Relaxed surfaces of InGaN2 (Pmc21)

Miller indices refer to the conventional cell with roughly a = 3.4 Å, b = 5.9 Å, c = 5.5 Å. A slab's termination, or an adsorbate's site, needn't be the most stable one. Unless it was free, the lattice is the bulk crystal's, which may come from another functional.

A (110) slab (6 Ga, 6 In and 12 N atoms), relaxed in RPBE:
24
Lattice="5.5563 0 0 0 6.8664 0 0 0 21.347" pbc="T T F"
N 1.958 2.705 7.237
N 2.209 5.914 7.246
In 0.136 5.977 7.376
Ga 0.153 2.604 7.63
In 2.753 0.927 8.092
N 4.73 4.197 8.099
Ga 2.735 4.254 8.085
N 4.938 0.943 8.268
N 2.184 4.207 10.129
N 1.976 0.998 10.23
In 5.534 4.29 10.245
Ga 5.553 0.905 10.269
N 4.754 2.482 11.117
Ga 2.775 2.575 11.078
In 2.756 6.057 11.102
N 4.963 6.14 11.218
N 2.16 2.537 13.079
N 1.952 6.15 13.248
In 5.531 2.553 13.255
Ga 5.513 6.093 13.262
Ga 2.931 0.877 13.717
In 2.914 4.37 13.971
N 4.736 0.775 14.11
N 4.988 4.433 14.101

A (110) slab with C added as an adsorbate (1 C, 6 Ga, 6 In and 12 N atoms), relaxed in RPBE with the first 12 atoms held:
25
Lattice="5.5563 0 0 0 6.8664 0 0 0 21.347" pbc="T T F"
N 1.958 2.705 5.987
N 2.209 5.914 5.996
In 0.136 5.977 6.126
Ga 0.153 2.604 6.38
In 2.753 0.927 6.842
N 4.73 4.197 6.849
Ga 2.735 4.254 6.835
N 4.938 0.943 7.018
N 2.184 4.207 8.879
Ga 5.553 0.905 9.019
N 1.976 0.998 8.98
In 5.534 4.29 8.995
N 4.714 2.5 9.862
Ga 2.708 2.589 9.907
In 2.719 6.038 9.943
N 4.936 6.134 10.001
Ga 0.108 6.268 11.83
In 5.447 2.171 11.93
N 2.109 2.651 11.862
N 1.999 6.167 12.003
Ga 2.635 0.999 12.686
N 4.844 5.529 13.461
In 2.208 4.31 13.783
C 4.212 6.47 13.991
N 3.546 0.565 14.391

A (110) slab with H added as an adsorbate (6 Ga, 1 H, 6 In and 12 N atoms, net moment 1 μB), relaxed in r2SCAN with the first 12 atoms held:
25
Lattice="5.4524 0 0 0 6.7425 0 0 0 21.2146" pbc="T T F"
N 1.916 2.668 5.999
N 2.165 5.812 6.028
In 0.121 5.868 6.116
Ga 0.142 2.558 6.367
In 2.705 0.923 6.831
N 4.64 4.118 6.842
Ga 2.687 4.181 6.831
N 4.854 0.928 7.006
N 2.151 4.133 8.824
N 1.94 0.992 8.925
In 5.434 4.213 8.937
Ga 0 0.892 8.955
N 4.659 2.442 9.8
Ga 2.708 2.545 9.785
In 2.685 5.94 9.818
N 4.863 6.031 9.895
N 2.133 2.536 11.709
In 5.432 2.494 11.85
Ga 5.417 6.054 11.818
N 1.912 6.037 11.884
Ga 2.837 0.881 12.339
N 4.624 0.774 12.714
N 4.815 4.393 12.651
In 2.647 4.284 12.98
H 5.192 4.441 13.6

A (110) slab with H added as an adsorbate (6 Ga, 1 H, 6 In and 12 N atoms, net moment 1 μB), relaxed in r2SCAN with the first 12 atoms held:
25
Lattice="5.4524 0 0 0 6.7425 0 0 0 21.2146" pbc="T T F"
N 1.916 2.668 5.999
N 2.165 5.812 6.028
In 0.121 5.868 6.116
Ga 0.142 2.558 6.367
In 2.705 0.923 6.831
N 4.64 4.118 6.842
Ga 2.687 4.181 6.831
N 4.854 0.928 7.006
N 2.151 4.133 8.824
N 1.94 0.992 8.925
In 5.434 4.213 8.937
Ga 0 0.892 8.955
N 4.661 2.431 9.803
Ga 2.709 2.537 9.792
In 2.675 5.945 9.825
N 4.861 6.048 9.878
H 4.159 4.267 11.348
N 2.13 2.507 11.743
Ga 5.417 6.046 11.834
In 0.003 2.414 11.877
N 1.893 6.011 11.917
N 4.614 4.343 12.264
Ga 2.829 0.85 12.371
N 4.611 0.732 12.764
In 2.587 4.261 13.077

A (110) slab (6 Ga, 6 In and 12 N atoms), relaxed in r2SCAN with the first 12 atoms held:
24
Lattice="5.4524 0 0 0 6.7425 0 0 0 21.2146" pbc="T T F"
N 1.916 2.668 5.999
N 2.165 5.812 6.028
In 0.121 5.868 6.116
Ga 0.142 2.558 6.367
In 2.705 0.923 6.831
N 4.64 4.118 6.842
Ga 2.687 4.181 6.831
N 4.854 0.928 7.006
N 2.151 4.133 8.824
N 1.94 0.992 8.925
In 5.434 4.213 8.937
Ga 0 0.892 8.955
N 4.666 2.434 9.789
Ga 2.726 2.534 9.759
In 2.707 5.956 9.776
N 4.876 6.036 9.89
N 2.127 2.498 11.707
In 5.431 2.503 11.882
Ga 5.413 5.988 11.884
N 1.913 6.05 11.871
Ga 2.867 0.868 12.346
In 2.846 4.301 12.596
N 4.641 0.758 12.716
N 4.89 4.356 12.687

A (110) slab (6 Ga, 6 In and 12 N atoms), relaxed in HSE06+D4 with the first 12 atoms held:
24
Lattice="5.4524 0 0 0 6.7425 0 0 0 21.2146" pbc="T T F"
N 1.916 2.668 5.999
N 2.165 5.812 6.028
In 0.121 5.868 6.116
Ga 0.142 2.558 6.367
In 2.705 0.923 6.831
N 4.64 4.118 6.842
Ga 2.687 4.181 6.831
N 4.854 0.928 7.006
N 2.151 4.133 8.824
N 1.94 0.992 8.925
In 5.434 4.213 8.937
Ga 0 0.892 8.955
Ga 2.731 2.534 9.733
In 2.713 5.957 9.732
N 4.667 2.44 9.762
N 4.869 6.031 9.849
N 2.126 2.496 11.674
In 5.44 2.501 11.837
N 1.923 6.044 11.816
Ga 5.423 5.984 11.825
Ga 2.876 0.863 12.277
In 2.856 4.298 12.504
N 4.648 0.76 12.637
N 4.882 4.351 12.604

A (110) slab with H added as an adsorbate (6 Ga, 1 H, 6 In and 12 N atoms, net moment 1 μB), relaxed in HSE06+D4 with the first 12 atoms held:
25
Lattice="5.4524 0 0 0 6.7425 0 0 0 21.2146" pbc="T T F"
N 1.916 2.668 5.999
N 2.165 5.812 6.028
In 0.121 5.868 6.116
Ga 0.142 2.558 6.367
In 2.705 0.923 6.831
N 4.64 4.118 6.842
Ga 2.687 4.181 6.831
N 4.854 0.928 7.006
N 2.151 4.133 8.824
N 1.94 0.992 8.925
In 5.434 4.213 8.937
Ga 0 0.892 8.955
N 4.661 2.448 9.776
Ga 2.712 2.546 9.762
In 2.689 5.939 9.777
N 4.855 6.026 9.856
N 2.127 2.532 11.672
In 5.438 2.49 11.806
N 1.915 6.035 11.826
Ga 5.421 6.049 11.764
Ga 2.838 0.878 12.275
N 4.623 0.774 12.64
N 4.819 4.385 12.585
In 2.657 4.287 12.898
H 5.185 4.437 13.533
